Relaxed structures from a DFT study of the reaction SiH2(g) + NH2* → NH(SiH3)* (insertion in a surface bond) at a surface Ga atom on otherwise H-covered GaN(0001)

They can include metastable forms and reference structures, such as a clean host or a free molecule. Learned potentials proposed many of the starting structures, and made any amorphous part.

A slab (B3F9Ga48H21N49Si), relaxed in r2SCAN+rVV10 with the first 45 atoms held:
131
Lattice="11.0051 0 0 -5.5026 9.5307 0 0 0 27.5" pbc="T T F"
F 3.091 1.156 6
F 8.459 2.099 6
F -0.544 3.099 6
F -2.412 4.332 6
F 2.956 5.276 6
F 4.958 6.276 6
F 3.091 7.509 6
F -2.546 8.453 6
F -0.544 9.453 6
B 3.668 0 6.457
B -1.834 3.177 6.457
B 3.668 6.354 6.457
H 9.171 0 6.987
H 0.917 1.588 6.987
H 6.42 1.588 6.987
H 3.668 3.177 6.987
H 0.917 4.765 6.987
H 6.42 4.765 6.987
H -1.834 6.354 6.987
H -4.585 7.942 6.987
H 0.917 7.942 6.987
N 3.668 0 7.997
N 9.171 0 7.997
N 0.917 1.588 7.997
N 6.42 1.588 7.997
N -1.834 3.177 7.997
N 3.668 3.177 7.997
N 0.917 4.765 7.997
N 6.42 4.765 7.997
N -1.834 6.354 7.997
N 3.668 6.354 7.997
N -4.585 7.942 7.997
N 0.917 7.942 7.997
Ga 1.834 0 8.635
Ga 7.337 0 8.635
Ga -0.917 1.588 8.635
Ga 4.586 1.588 8.635
Ga 1.834 3.177 8.635
Ga 7.337 3.177 8.635
Ga -0.917 4.765 8.635
Ga 4.585 4.765 8.635
Ga -3.668 6.354 8.635
Ga 1.834 6.354 8.635
Ga -0.917 7.942 8.635
Ga 4.585 7.942 8.635
N -0.915 1.585 10.581
N 4.588 1.592 10.575
N 1.834 3.176 10.567
N 7.333 3.18 10.581
N -0.916 4.773 10.582
N 4.587 4.763 10.582
N -3.666 6.355 10.569
N 1.83 6.356 10.584
N -0.915 7.935 10.573
N 4.589 7.944 10.582
N -3.675 9.529 10.573
N 1.833 9.527 10.565
Ga 0.921 1.583 11.226
Ga 6.421 1.586 11.22
Ga -1.832 3.18 11.221
Ga 3.669 3.174 11.225
Ga 0.917 4.765 11.222
Ga 6.42 4.771 11.225
Ga -1.834 6.361 11.238
Ga 3.668 6.355 11.226
Ga -4.581 7.943 11.233
Ga 0.908 7.944 11.234
Ga -1.836 9.526 11.215
Ga 3.666 9.529 11.22
N 0.925 1.584 13.161
N 6.427 1.579 13.151
N -1.83 3.183 13.188
N 3.664 3.17 13.164
N 0.919 4.762 13.161
N 6.418 4.775 13.167
N -1.838 6.367 13.178
N 3.668 6.353 13.199
N -4.574 7.94 13.168
N 0.903 7.951 13.171
N -1.837 9.524 13.153
N 3.662 9.526 13.156
Ga -0.902 1.561 13.786
Ga 4.592 1.567 13.795
Ga 1.828 3.171 13.824
Ga 7.308 3.175 13.786
Ga 4.596 4.737 13.796
Ga -0.904 4.801 13.804
Ga 1.796 6.362 13.799
Ga 4.61 7.971 13.8
Ga -3.657 9.528 13.841
Ga 1.833 9.526 13.843
Ga -3.666 6.359 13.859
Ga -0.928 7.957 13.863
N 4.615 1.581 15.706
N 10.088 1.565 15.745
N 7.322 3.191 15.746
N 1.832 3.17 15.752
N 4.584 4.739 15.798
N -0.892 4.789 15.775
N 7.334 6.349 15.778
N 1.803 6.356 15.761
N -0.929 7.954 15.796
N 4.597 7.962 15.762
N -3.675 9.528 15.761
N 1.837 9.527 15.757
Ga -1.827 3.181 16.022
Ga 3.658 6.367 16.029
Ga 3.661 3.112 16.331
Ga 3.663 0.013 16.481
Ga 0.915 1.574 16.468
Ga 6.431 1.573 16.453
Ga 0.938 4.747 16.5
Ga 6.446 4.785 16.511
Ga -1.847 6.376 16.522
Ga -4.563 7.944 16.51
Ga 0.901 7.971 16.514
Ga 3.638 9.529 16.51
H 0.88 1.655 18.023
H 6.414 1.664 18.008
H 9.183 0.014 18.059
H 1.011 4.731 18.06
H 6.371 4.701 18.067
H -1.836 6.327 18.075
H 0.948 7.938 18.066
H 6.406 7.944 18.063
N 3.647 2.725 18.339
Si 3.65 0.889 18.741
H 2.825 3.169 18.748
H 4.464 3.17 18.756
H 2.46 0.719 19.606
H 4.846 0.721 19.6
